Relaxed structures from a DFT study of interstitial Na at the C core of the basal 30° Shockley partial in SiC (P63mc)

They can include metastable forms and reference structures, such as a clean host or a free molecule. Learned potentials proposed many of the starting structures, and made any amorphous part.

The defect in the dipole's cell (C448NaSi448, charge -1), relaxed in r2SCAN:
897
Lattice="19.1785 -20.1684 -0.681 18.2296 20.1684 0.7312 0 0 12.3107" pbc="T T T"
Si 20.823 -2.2 0.134
C 15.421 -0.335 0.066
C 17.261 -17.957 0.192
Si 20.823 -17.331 0.195
C 20.878 -15.44 0.249
C 20.901 -5.354 0.242
Si 19.109 -4.73 0.229
C 19.061 -2.836 0.16
C 24.436 -2.801 0.185
Si 15.504 -2.224 0.183
Si 26.21 -2.138 0.197
C 15.547 -15.435 0.286
Si 19.106 -14.808 0.26
C 19.136 -12.913 0.291
C 24.495 -12.922 0.314
Si 15.582 -12.289 0.325
Si 20.921 -12.289 0.292
C 15.593 -10.407 0.325
C 20.931 -10.398 0.303
Si 17.369 -9.773 0.302
Si 22.712 -9.762 0.324
C 17.366 -7.882 0.284
C 22.707 -7.861 0.318
Si 15.585 -7.263 0.297
Si 20.92 -7.245 0.284
C 15.572 -5.381 0.268
Si 13.789 -4.763 0.306
Si 24.475 -4.697 0.278
C 13.761 -2.873 0.259
Si 10.257 -2.326 0.329
C 13.803 -12.905 0.365
C 10.256 -10.391 0.429
C 26.286 -10.401 0.384
Si 12.036 -9.775 0.375
C 12.035 -7.897 0.355
Si 10.252 -7.288 0.415
Si 26.285 -7.212 0.393
C 10.25 -5.425 0.416
C 26.282 -5.3 0.359
Si 28.07 -9.769 0.452
C 28.067 -7.856 0.478
Si 8.482 -4.781 0.495
Si 29.895 -4.7 0.543
C 8.482 -2.9 0.529
Si 8.485 0.214 0.514
C 31.672 -5.352 0.597
C 29.939 -2.803 0.603
Si 4.987 -2.222 0.648
C 3.208 -2.846 0.663
Si 31.752 -2.193 0.689
C 5.035 -0.326 0.736
C 31.877 -0.298 0.836
Si 3.299 0.313 0.771
Si 35.413 0.32 0.838
Si 30.14 0.344 0.91
C 3.408 2.205 0.873
Si 7.018 2.798 0.936
C 8.792 2.132 0.968
C 30.2 2.242 1.025
Si 33.734 2.845 0.961
C 7.077 4.696 0.998
Si 5.292 5.343 0.965
Si 7.107 7.863 1.04
Si 28.479 2.973 1.142
Si 10.7 5.301 1.119
Si 32.013 5.375 1.07
C 10.689 7.215 1.124
C 28.489 4.827 1.163
Si 26.709 5.422 1.241
C 26.707 7.298 1.232
Si 12.474 7.851 1.206
Si 28.486 7.906 1.173
C 12.465 9.752 1.217
Si 24.927 10.403 1.228
C 24.929 12.282 1.225
Si 12.473 12.921 1.248
C 25.001 2.252 1.315
C 12.499 4.686 1.256
C 23.184 4.753 1.322
Si 16.076 5.344 1.329
Si 21.405 5.373 1.343
C 16.052 7.243 1.285
C 21.385 7.265 1.31
Si 17.828 7.874 1.305
Si 23.154 7.899 1.285
C 17.818 9.764 1.293
C 23.15 9.777 1.266
Si 14.249 10.387 1.262
Si 19.597 10.399 1.293
C 14.253 12.289 1.282
C 19.603 12.291 1.3
Si 17.828 12.914 1.309
Si 23.159 12.91 1.27
C 17.85 14.803 1.34
C 23.171 14.79 1.301
Si 16.08 15.437 1.339
Si 21.408 15.431 1.336
Si 25.077 0.353 1.437
C 14.359 2.188 1.418
C 19.711 2.215 1.428
Si 12.547 2.789 1.356
Si 17.92 2.833 1.427
Si 23.226 2.865 1.372
C 17.867 4.724 1.359
C 16.127 17.332 1.4
Si 17.917 17.963 1.418
C 23.349 -0.298 1.527
Si 19.81 0.319 1.536
C 17.991 19.858 1.497
C 12.731 -0.347 1.643
C 18.063 -0.323 1.576
Si 14.484 0.29 1.577
Na 10.451 0.71 1.603
C 19.921 -17.959 1.72
Si 18.159 -17.329 1.739
C 16.396 -2.846 1.732
C 21.736 -2.824 1.695
Si 18.152 -2.211 1.686
Si 23.505 -2.182 1.689
C 18.209 -15.44 1.793
Si 16.441 -14.805 1.824
Si 21.784 -14.813 1.798
C 21.813 -12.914 1.829
Si 18.248 -12.29 1.835
C 18.259 -10.402 1.84
Si 20.037 -9.768 1.839
C 14.699 -7.886 1.845
C 20.032 -7.872 1.825
Si 18.248 -7.253 1.816
C 18.229 -5.366 1.78
C 23.585 -5.335 1.819
Si 16.441 -4.739 1.792
Si 21.785 -4.719 1.775
C 27.208 -2.722 1.816
Si 12.84 -2.24 1.786
C 16.467 -12.913 1.855
Si 12.922 -12.273 1.914
Si 23.602 -12.293 1.852
C 12.927 -10.398 1.907
C 23.608 -10.395 1.87
Si 14.703 -9.772 1.866
Si 25.392 -9.76 1.915
C 25.388 -7.848 1.921
Si 12.919 -7.269 1.881
Si 23.598 -7.231 1.861
C 12.909 -5.394 1.862
Si 11.131 -4.767 1.929
Si 27.192 -4.655 1.904
C 11.103 -2.887 1.91
Si 9.365 -9.768 1.977
C 9.364 -7.893 1.966
Si 7.592 -7.267 2.023
Si 28.966 -7.225 2.034
C 7.599 -5.393 2.046
C 28.976 -5.319 2.051
Si 5.839 -4.746 2.104
Si 7.651 -2.243 2.114
Si 29.051 -2.16 2.144
Si 32.58 -4.724 2.16
C 5.864 -2.857 2.158
C 32.629 -2.827 2.227
Si 2.346 -2.209 2.217
C 7.731 -0.351 2.168
Si 34.428 -2.202 2.266
C 2.41 -0.313 2.297
Si 0.66 0.318 2.318
Si 5.981 0.292 2.271
Si 27.636 0.551 2.347
C 34.513 -0.307 2.366
Si 32.758 0.329 2.402
C 6.102 2.184 2.445
Si 4.33 2.824 2.431
C 29.273 -0.294 2.454
C 32.84 2.218 2.495
C 4.383 4.718 2.488
Si 31.089 2.861 2.566
C 9.786 4.694 2.636
C 31.122 4.75 2.614
Si 7.984 5.324 2.563
C 8.002 7.231 2.586
C 27.62 2.369 2.705
Si 9.763 2.824 2.687
Si 29.368 5.42 2.694
C 29.375 7.296 2.704
Si 9.791 7.85 2.655
C 9.786 9.756 2.681
Si 11.57 10.391 2.747
Si 25.853 2.919 2.825
C 25.828 4.792 2.798
Si 13.394 5.327 2.805
Si 24.055 5.399 2.845
C 13.375 7.231 2.762
C 24.044 7.283 2.821
Si 15.154 7.863 2.812
Si 20.494 7.885 2.846
Si 25.818 7.907 2.777
C 15.144 9.757 2.808
C 20.486 9.77 2.83
C 25.816 9.78 2.759
Si 16.926 10.393 2.829
Si 22.263 10.405 2.81
C 11.569 12.299 2.773
C 16.931 12.29 2.843
C 22.268 12.292 2.812
Si 15.153 12.914 2.831
Si 20.496 12.916 2.84
C 11.643 2.174 2.913
C 22.361 2.23 2.93
C 15.191 4.711 2.87
C 20.529 4.736 2.894
Si 18.746 5.359 2.89
C 18.722 7.254 2.851
C 15.176 14.806 2.862
C 20.515 14.802 2.871
Si 18.749 15.435 2.888
C 18.791 17.329 2.946
C 26.058 -0.248 2.991
Si 22.451 0.335 3.045
C 17.044 2.204 2.977
Si 15.242 2.817 2.954
Si 20.58 2.847 2.952
C 15.4 -0.332 3.142
C 20.708 -0.312 3.091
Si 17.149 0.307 3.094
C 19.057 -2.836 3.237
Si 20.819 -2.2 3.212
C 17.262 -17.958 3.268
Si 20.829 -17.334 3.271
C 20.88 -15.442 3.327
Si 19.108 -14.81 3.337
C 15.563 -5.375 3.345
C 20.899 -5.354 3.321
Si 19.107 -4.73 3.307
C 13.736 -2.86 3.335
C 24.452 -2.788 3.261
Si 15.486 -2.222 3.26
Si 26.238 -2.118 3.28
Si 11.898 0.216 3.329
C 15.548 -15.435 3.362
C 13.804 -12.904 3.441
C 19.137 -12.914 3.368
C 24.495 -12.922 3.393
Si 15.582 -12.287 3.401
Si 20.921 -12.29 3.369
C 15.591 -10.404 3.401
C 20.93 -10.398 3.38
Si 17.367 -9.771 3.379
Si 22.712 -9.763 3.402
C 12.034 -7.889 3.432
C 17.362 -7.879 3.36
C 22.706 -7.862 3.396
Si 15.581 -7.258 3.375
Si 20.919 -7.245 3.362
C 26.284 -5.3 3.435
Si 13.778 -4.75 3.383
Si 24.481 -4.69 3.355
C 10.257 -10.388 3.506
C 26.286 -10.401 3.464
Si 12.036 -9.768 3.452
Si 28.07 -9.769 3.53
Si 10.256 -7.266 3.489
Si 26.286 -7.212 3.469
C 10.257 -5.396 3.493
Si 10.251 -2.254 3.514
C 10.273 -0.474 3.503
C 28.067 -7.856 3.555
Si 8.487 -4.762 3.58
Si 29.893 -4.701 3.626
C 8.487 -2.891 3.631
C 31.672 -5.352 3.675
C 3.22 -2.842 3.739
C 29.935 -2.805 3.693
Si 5.007 -2.217 3.722
Si 31.746 -2.188 3.774
C 5.077 -0.323 3.802
Si 8.683 0.239 3.808
Si 3.326 0.311 3.841
C 31.856 -0.294 3.933
Si 35.416 0.32 3.915
C 3.417 2.203 3.949
Si 30.1 0.352 4.005
Si 7.032 2.794 4.026
Si 33.734 2.846 4.038
Si 5.294 5.341 4.045
C 8.813 2.145 4.1
C 30.202 2.24 4.109
C 7.077 4.696 4.077
Si 32.015 5.375 4.146
Si 7.107 7.863 4.122
Si 28.473 2.929 4.229
C 28.485 4.803 4.244
Si 10.703 5.311 4.219
C 10.691 7.221 4.207
C 12.505 4.698 4.342
Si 26.711 5.417 4.318
C 26.709 7.296 4.309
Si 12.475 7.853 4.287
Si 28.486 7.91 4.25
C 12.465 9.754 4.295
C 23.151 9.778 4.343
Si 14.249 10.388 4.34
Si 24.928 10.406 4.305
C 24.931 12.287 4.301
Si 12.472 12.921 4.326
Si 23.161 12.915 4.346
C 25.001 2.262 4.389
Si 12.539 2.8 4.445
Si 23.227 2.867 4.446
C 17.867 4.724 4.437
C 23.183 4.755 4.399
Si 16.076 5.345 4.408
Si 21.406 5.374 4.42
C 16.052 7.244 4.363
C 21.385 7.266 4.387
Si 17.828 7.874 4.383
Si 23.155 7.9 4.361
C 17.818 9.764 4.371
Si 19.597 10.399 4.37
C 14.253 12.29 4.36
C 19.603 12.292 4.378
Si 17.828 12.914 4.386
C 17.851 14.803 4.417
C 23.177 14.796 4.376
Si 16.08 15.437 4.416
Si 21.413 15.434 4.413
Si 25.116 0.37 4.497
C 14.362 2.19 4.503
C 19.711 2.215 4.506
Si 17.92 2.833 4.506
C 16.128 17.332 4.477
Si 17.919 17.963 4.494
C 23.369 -0.289 4.586
Si 19.806 0.318 4.612
C 17.994 19.858 4.574
C 18.057 -0.322 4.652
Si 14.525 0.292 4.691
C 19.924 -17.96 4.797
Si 18.161 -17.33 4.816
C 16.391 -2.846 4.806
C 21.74 -2.821 4.768
Si 18.148 -2.211 4.761
Si 23.509 -2.174 4.761
C 12.825 -0.372 4.816
C 18.209 -15.44 4.871
Si 16.441 -14.806 4.901
Si 21.785 -14.813 4.876
C 16.467 -12.913 4.932
C 21.813 -12.914 4.907
Si 18.248 -12.29 4.912
Si 23.602 -12.293 4.93
C 18.258 -10.403 4.917
C 23.608 -10.395 4.947
Si 14.703 -9.772 4.944
Si 20.037 -9.768 4.916
C 14.701 -7.888 4.923
C 20.031 -7.872 4.902
Si 18.247 -7.253 4.893
Si 23.599 -7.231 4.937
C 12.914 -5.397 4.944
C 18.227 -5.366 4.857
C 23.586 -5.335 4.893
Si 16.438 -4.739 4.868
Si 21.787 -4.717 4.851
C 27.199 -2.732 4.897
Si 12.851 -2.256 4.899
Si 12.922 -12.272 4.99
C 12.927 -10.397 4.983
Si 25.392 -9.759 4.993
C 9.367 -7.886 5.039
C 25.389 -7.847 4.998
Si 12.921 -7.269 4.96
Si 11.137 -4.769 5.028
Si 27.19 -4.659 4.982
C 11.119 -2.914 5.046
Si 9.367 -9.763 5.052
Si 7.593 -7.264 5.1
Si 28.965 -7.227 5.113
C 7.6 -5.393 5.125
C 28.974 -5.323 5.13
Si 5.841 -4.743 5.183
Si 32.582 -4.725 5.236
C 5.864 -2.856 5.243
Si 7.647 -2.23 5.205
Si 29.022 -2.149 5.223
C 32.634 -2.83 5.303
Si 2.352 -2.208 5.292
Si 34.43 -2.202 5.342
C 7.699 -0.343 5.305
C 2.424 -0.313 5.367
C 34.52 -0.308 5.439
Si 0.666 0.317 5.392
Si 5.98 0.296 5.363
C 29.16 -0.264 5.515
Si 32.769 0.33 5.47
C 6.097 2.188 5.526
Si 4.33 2.825 5.509
C 32.843 2.22 5.572
Si 31.093 2.864 5.64
C 4.382 4.719 5.567
Si 7.998 5.309 5.641
Si 9.788 2.722 5.711
C 9.792 4.652 5.71
C 31.123 4.751 5.691
C 8.005 7.224 5.664
Si 9.791 7.85 5.736
C 27.591 2.373 5.778
Si 29.369 5.423 5.763
C 13.376 7.232 5.844
C 29.376 7.297 5.777
C 9.786 9.757 5.76
C 25.817 9.782 5.835
Si 11.569 10.391 5.825
Si 25.838 2.93 5.899
C 25.822 4.799 5.877
Si 13.395 5.327 5.888
Si 24.052 5.403 5.922
C 18.723 7.255 5.928
C 24.043 7.286 5.898
Si 15.155 7.864 5.891
Si 20.495 7.885 5.924
Si 25.818 7.908 5.853
C 15.144 9.758 5.885
C 20.487 9.771 5.907
Si 16.926 10.393 5.907
Si 22.264 10.406 5.887
C 11.569 12.299 5.851
C 16.931 12.29 5.92
C 22.269 12.293 5.888
Si 15.153 12.913 5.909
Si 20.497 12.917 5.916
C 15.177 14.805 5.939
C 20.517 14.803 5.947
C 25.951 -0.285 6.046
C 11.627 2.148 5.963
C 22.366 2.23 6.007
Si 15.242 2.818 6.036
Si 20.583 2.847 6.029
C 15.193 4.712 5.951
C 20.531 4.736 5.97
Si 18.748 5.36 5.968
Si 18.75 15.436 5.965
C 18.794 17.33 6.022
Si 22.464 0.335 6.113
Si 27.591 0.555 6.142
C 17.046 2.205 6.058
C 15.429 -0.336 6.238
C 20.718 -0.312 6.163
Si 17.164 0.308 6.182
C 17.262 -17.958 6.346
Si 20.827 -17.334 6.349
C 19.061 -2.836 6.31
C 24.436 -2.801 6.34
Si 15.498 -2.225 6.344
Si 20.823 -2.2 6.286
Si 11.793 0.244 6.3
C 15.547 -15.435 6.44
C 20.88 -15.442 6.404
Si 19.108 -14.809 6.415
C 19.137 -12.914 6.446
Si 20.921 -12.29 6.447
C 17.364 -7.882 6.438
Si 20.92 -7.245 6.439
C 15.569 -5.381 6.424
C 20.901 -5.355 6.396
Si 19.109 -4.73 6.382
Si 24.475 -4.697 6.433
C 13.755 -2.877 6.427
Si 26.21 -2.138 6.352
C 13.803 -12.905 6.518
C 24.495 -12.923 6.47
Si 15.582 -12.288 6.478
C 15.592 -10.405 6.477
C 20.931 -10.398 6.458
C 26.286 -10.403 6.541
Si 12.036 -9.772 6.529
Si 17.368 -9.773 6.456
Si 22.712 -9.763 6.479
C 12.034 -7.893 6.51
C 22.707 -7.861 6.473
Si 15.583 -7.262 6.453
Si 26.285 -7.212 6.548
C 26.282 -5.3 6.514
Si 13.786 -4.76 6.465
C 10.257 -10.39 6.581
Si 28.069 -9.769 6.608
C 28.067 -7.856 6.633
Si 10.255 -7.273 6.57
C 10.255 -5.406 6.581
Si 10.248 -2.253 6.634
Si 8.487 -4.768 6.659
Si 29.895 -4.7 6.699
C 8.485 -2.9 6.718
C 31.672 -5.352 6.752
C 3.217 -2.843 6.817
C 29.939 -2.803 6.759
Si 5.002 -2.217 6.8
Si 31.751 -2.193 6.845
C 10.254 -0.467 6.797
C 5.07 -0.324 6.889
Si 3.322 0.311 6.921
Si 8.656 0.252 6.883
C 31.876 -0.298 6.991
Si 35.413 0.32 6.991
C 3.414 2.203 7.027
Si 30.14 0.344 7.065
Si 7.035 2.796 7.098
Si 33.734 2.845 7.116
Si 5.295 5.342 7.122
C 8.808 2.145 7.167
C 30.2 2.242 7.18
C 7.075 4.696 7.155
Si 32.014 5.375 7.224
Si 7.108 7.859 7.198
Si 28.479 2.973 7.297
C 28.489 4.828 7.318
Si 10.697 5.29 7.284
C 10.69 7.211 7.283
Si 28.487 7.907 7.327
C 12.5 4.679 7.417
Si 26.709 5.423 7.395
C 16.054 7.245 7.441
C 26.707 7.299 7.387
Si 12.472 7.85 7.365
Si 23.155 7.899 7.439
C 12.464 9.753 7.373
C 17.819 9.764 7.448
C 23.15 9.778 7.421
Si 14.249 10.387 7.418
Si 19.597 10.399 7.448
Si 24.928 10.404 7.381
C 14.253 12.289 7.438
C 24.93 12.284 7.376
Si 12.472 12.921 7.404
Si 23.161 12.914 7.423
C 25.001 2.252 7.47
Si 12.524 2.769 7.506
Si 23.227 2.866 7.526
C 17.87 4.725 7.515
C 23.184 4.753 7.477
Si 16.079 5.346 7.485
Si 21.406 5.373 7.498
C 21.385 7.265 7.465
Si 17.829 7.875 7.461
C 19.603 12.292 7.454
Si 17.828 12.914 7.463
C 17.85 14.804 7.494
C 23.175 14.795 7.452
Si 16.08 15.437 7.493
Si 21.412 15.434 7.49
Si 25.077 0.353 7.592
C 14.355 2.182 7.579
C 19.716 2.215 7.583
Si 17.925 2.835 7.582
C 16.127 17.332 7.554
Si 17.917 17.963 7.57
C 17.991 19.858 7.647
C 18.081 -0.324 7.727
C 23.349 -0.298 7.681
Si 19.82 0.319 7.688
C 21.737 -2.824 7.848
Si 18.161 -2.213 7.838
Si 23.505 -2.182 7.844
C 12.781 -0.374 7.849
Si 14.505 0.282 7.759
C 19.919 -17.959 7.873
Si 18.158 -17.329 7.893
C 18.208 -15.439 7.948
C 18.233 -5.369 7.934
Si 16.448 -4.744 7.944
Si 21.785 -4.719 7.929
C 16.41 -2.853 7.881
Si 16.441 -14.805 7.978
Si 21.784 -14.813 7.953
C 16.467 -12.914 8.009
C 21.813 -12.914 7.984
Si 18.248 -12.29 7.989
Si 23.602 -12.293 8.007
C 18.259 -10.404 7.994
C 23.608 -10.395 8.025
Si 14.704 -9.776 8.021
Si 20.038 -9.769 7.993
C 14.703 -7.892 8.001
C 20.033 -7.873 7.979
Si 12.922 -7.278 8.037
Si 18.25 -7.255 7.97
Si 23.598 -7.231 8.016
C 12.915 -5.409 8.021
C 23.585 -5.335 7.974
C 27.208 -2.722 7.971
Si 12.857 -2.251 7.966
Si 12.922 -12.275 8.068
C 12.928 -10.4 8.06
Si 9.365 -9.772 8.128
Si 25.392 -9.761 8.07
C 9.363 -7.899 8.114
C 25.388 -7.848 8.076
Si 11.138 -4.786 8.112
Si 27.192 -4.655 8.059
C 11.121 -2.918 8.149
Si 7.59 -7.273 8.176
Si 28.966 -7.225 8.19
C 7.595 -5.403 8.2
C 28.976 -5.319 8.207
Si 5.837 -4.748 8.261
Si 32.58 -4.724 8.315
C 5.858 -2.859 8.323
Si 7.642 -2.246 8.279
Si 29.051 -2.16 8.299
C 32.629 -2.827 8.382
Si 2.342 -2.209 8.366
Si 34.428 -2.202 8.421
C 7.707 -0.355 8.393
C 2.404 -0.313 8.438
Si 5.969 0.291 8.447
C 34.513 -0.307 8.519
Si 0.656 0.318 8.465
Si 27.636 0.551 8.502
C 29.273 -0.294 8.609
Si 32.757 0.329 8.556
C 6.095 2.184 8.602
Si 4.326 2.825 8.586
C 4.382 4.719 8.644
C 32.84 2.219 8.65
Si 31.089 2.861 8.721
Si 7.996 5.307 8.717
C 8.005 7.223 8.742
Si 9.769 2.718 8.767
C 9.787 4.645 8.788
C 31.122 4.749 8.769
Si 29.368 5.42 8.849
Si 9.791 7.846 8.811
C 9.786 9.754 8.837
C 27.62 2.369 8.86
C 13.376 7.227 8.918
C 29.375 7.295 8.858
Si 25.817 7.906 8.932
C 25.815 9.778 8.913
Si 11.569 10.39 8.902
C 11.569 12.299 8.928
C 11.601 2.121 9.039
Si 25.853 2.919 8.98
C 15.195 4.71 9.025
C 20.531 4.736 9.049
C 25.827 4.792 8.953
Si 13.395 5.32 8.956
Si 18.748 5.36 9.046
Si 24.055 5.398 9
C 18.723 7.255 9.006
C 24.043 7.283 8.976
Si 15.154 7.862 8.968
Si 20.494 7.885 9.002
C 15.144 9.757 8.963
C 20.486 9.77 8.985
Si 16.926 10.392 8.985
Si 22.263 10.404 8.964
C 16.931 12.29 8.997
C 22.267 12.291 8.964
Si 15.152 12.913 8.986
Si 20.496 12.915 8.993
C 15.176 14.806 9.017
C 20.514 14.801 9.023
Si 18.748 15.435 9.042
C 26.057 -0.247 9.146
C 17.051 2.204 9.131
C 22.363 2.23 9.085
Si 15.245 2.816 9.103
Si 20.583 2.847 9.107
C 18.788 17.329 9.098
C 20.713 -0.312 9.247
Si 17.181 0.307 9.246
Si 22.454 0.335 9.201
C 15.458 -0.343 9.287
Si 11.754 0.211 9.339
C 17.261 -17.957 9.423
Si 20.821 -17.331 9.426
C 19.062 -2.837 9.392
C 24.452 -2.788 9.417
Si 15.515 -2.231 9.411
Si 20.822 -2.2 9.367
Si 26.238 -2.118 9.436
C 15.547 -15.435 9.517
C 20.877 -15.44 9.482
Si 19.106 -14.808 9.492
C 19.136 -12.913 9.524
C 24.495 -12.922 9.548
Si 20.921 -12.289 9.524
C 20.93 -10.398 9.535
Si 17.37 -9.775 9.534
C 17.368 -7.885 9.516
Si 15.588 -7.268 9.53
Si 20.92 -7.245 9.517
C 15.578 -5.388 9.5
C 20.902 -5.355 9.476
Si 13.797 -4.775 9.534
Si 19.11 -4.731 9.462
Si 24.481 -4.69 9.511
C 13.779 -2.895 9.481
C 13.804 -12.905 9.596
Si 15.582 -12.29 9.556
C 15.593 -10.408 9.555
C 26.286 -10.403 9.619
Si 12.037 -9.778 9.607
Si 22.712 -9.763 9.557
C 12.035 -7.901 9.588
C 22.707 -7.863 9.551
Si 10.252 -7.295 9.643
Si 26.285 -7.212 9.624
C 26.284 -5.3 9.59
C 10.255 -10.392 9.66
Si 28.07 -9.769 9.685
C 28.067 -7.856 9.71
C 10.248 -5.436 9.652
Si 8.479 -4.795 9.734
Si 10.242 -2.337 9.733
C 31.672 -5.352 9.83
Si 29.894 -4.701 9.781
C 8.473 -2.925 9.792
C 29.935 -2.805 9.849
C 3.203 -2.847 9.892
Si 4.98 -2.222 9.873
Si 31.746 -2.188 9.929
C 5.02 -0.327 9.947
Si 8.574 0.244 9.963
Si 3.29 0.313 9.989
C 31.857 -0.294 10.088
Si 35.415 0.32 10.068
C 3.405 2.205 10.102
Si 30.1 0.352 10.16
C 8.798 2.127 10.235
Si 7.02 2.797 10.173
Si 33.734 2.846 10.193
C 7.075 4.694 10.233
Si 5.293 5.342 10.199
C 10.205 -0.527 10.291
C 30.202 2.24 10.264
Si 32.014 5.375 10.301
Si 7.108 7.859 10.274
Si 28.473 2.929 10.384
C 28.484 4.803 10.4
Si 10.698 5.291 10.352
C 10.69 7.21 10.358
Si 12.473 7.849 10.44
Si 28.485 7.907 10.405
C 25.001 2.262 10.545
C 12.501 4.676 10.485
Si 26.711 5.416 10.474
C 16.053 7.243 10.518
C 21.384 7.265 10.543
C 26.708 7.295 10.464
Si 17.828 7.874 10.538
Si 23.154 7.898 10.517
C 12.464 9.751 10.45
C 17.818 9.764 10.526
C 23.149 9.777 10.498
Si 14.248 10.387 10.495
Si 19.597 10.399 10.525
Si 24.927 10.402 10.46
C 14.253 12.289 10.515
C 19.603 12.291 10.532
C 24.928 12.281 10.455
Si 12.472 12.921 10.482
Si 17.828 12.914 10.541
Si 23.158 12.909 10.5
C 23.169 14.789 10.528
C 14.362 2.18 10.646
Si 12.532 2.774 10.567
Si 23.227 2.866 10.602
C 17.869 4.725 10.593
C 23.183 4.754 10.555
Si 16.078 5.345 10.561
Si 21.406 5.374 10.575
C 17.85 14.803 10.572
Si 16.08 15.436 10.571
Si 21.406 15.43 10.567
C 16.127 17.332 10.631
Si 17.917 17.963 10.648
C 23.369 -0.289 10.743
Si 25.117 0.37 10.653
C 19.714 2.215 10.662
Si 17.923 2.834 10.66
C 17.991 19.858 10.726
C 12.876 -0.407 10.806
C 18.07 -0.323 10.811
Si 14.559 0.282 10.788
Si 19.814 0.319 10.77
C 21.74 -2.821 10.925
Si 18.158 -2.212 10.918
Si 23.51 -2.174 10.917
C 19.919 -17.959 10.953
Si 18.157 -17.329 10.972
C 18.208 -15.439 11.026
Si 21.781 -14.81 11.031
Si 18.249 -7.255 11.049
C 18.232 -5.368 11.013
C 23.586 -5.335 11.049
Si 16.446 -4.743 11.024
Si 21.787 -4.717 11.007
C 16.406 -2.85 10.963
Si 12.889 -2.294 11.01
Si 16.44 -14.806 11.057
C 16.467 -12.914 11.088
C 21.812 -12.912 11.062
Si 12.922 -12.275 11.146
Si 18.248 -12.29 11.068
Si 23.601 -12.293 11.084
C 12.929 -10.4 11.139
C 18.259 -10.403 11.073
C 23.608 -10.395 11.103
Si 14.707 -9.78 11.099
Si 20.037 -9.769 11.072
Si 25.392 -9.759 11.147
C 14.709 -7.899 11.079
C 20.033 -7.874 11.058
Si 12.931 -7.291 11.114
Si 23.598 -7.231 11.093
C 12.934 -5.428 11.096
Si 27.19 -4.659 11.137
C 27.199 -2.732 11.052
Si 9.364 -9.773 11.209
C 9.362 -7.9 11.197
C 25.389 -7.847 11.153
Si 11.156 -4.845 11.17
C 11.173 -3.018 11.168
Si 7.589 -7.276 11.257
Si 28.965 -7.227 11.268
C 7.589 -5.405 11.28
C 28.974 -5.323 11.285
Si 5.825 -4.759 11.337
Si 7.593 -2.276 11.337
Si 32.582 -4.725 11.392
C 5.829 -2.875 11.393
Si 2.341 -2.209 11.448
Si 29.022 -2.149 11.378
C 7.55 -0.385 11.387
C 32.634 -2.83 11.458
Si 34.431 -2.202 11.498
C 2.406 -0.313 11.524
Si 0.655 0.318 11.548
Si 5.875 0.298 11.504
C 34.522 -0.307 11.595
Si 32.77 0.33 11.626
C 29.161 -0.263 11.67
C 6.077 2.186 11.675
C 32.844 2.22 11.728
Si 4.314 2.832 11.662
C 4.378 4.723 11.721
Si 9.776 2.731 11.825
Si 31.093 2.864 11.795
C 31.123 4.751 11.846
Si 7.997 5.309 11.793
C 8.006 7.223 11.819
C 27.591 2.373 11.933
C 9.795 4.649 11.861
Si 29.369 5.422 11.918
C 29.375 7.296 11.933
Si 9.792 7.848 11.886
C 9.786 9.755 11.914
C 10.234 -0.519 11.996
C 25.822 4.798 12.033
Si 13.394 5.32 12.032
C 13.374 7.226 11.994
Si 15.154 7.861 12.044
Si 25.816 7.906 12.009
C 15.144 9.756 12.04
C 25.814 9.778 11.991
Si 11.569 10.39 11.979
Si 22.263 10.404 12.043
C 11.569 12.299 12.006
C 22.268 12.291 12.044
C 11.643 2.126 12.109
Si 25.838 2.93 12.055
C 15.192 4.709 12.102
C 20.531 4.736 12.127
Si 18.747 5.359 12.124
Si 24.051 5.402 12.078
C 18.722 7.254 12.084
C 24.041 7.284 12.054
Si 20.494 7.884 12.08
C 20.486 9.77 12.063
Si 16.925 10.392 12.062
C 16.931 12.289 12.075
Si 15.153 12.913 12.064
Si 20.496 12.915 12.072
C 15.178 14.805 12.095
C 20.514 14.801 12.103
Si 18.747 15.435 12.121
C 25.951 -0.285 12.202
Si 11.955 0.211 12.22
C 17.045 2.204 12.209
C 22.365 2.23 12.163
Si 15.242 2.816 12.18
Si 20.583 2.847 12.186
C 18.787 17.329 12.178
C 20.718 -0.312 12.324
Si 17.161 0.307 12.332
Si 22.464 0.335 12.271
Si 27.591 0.555 12.297
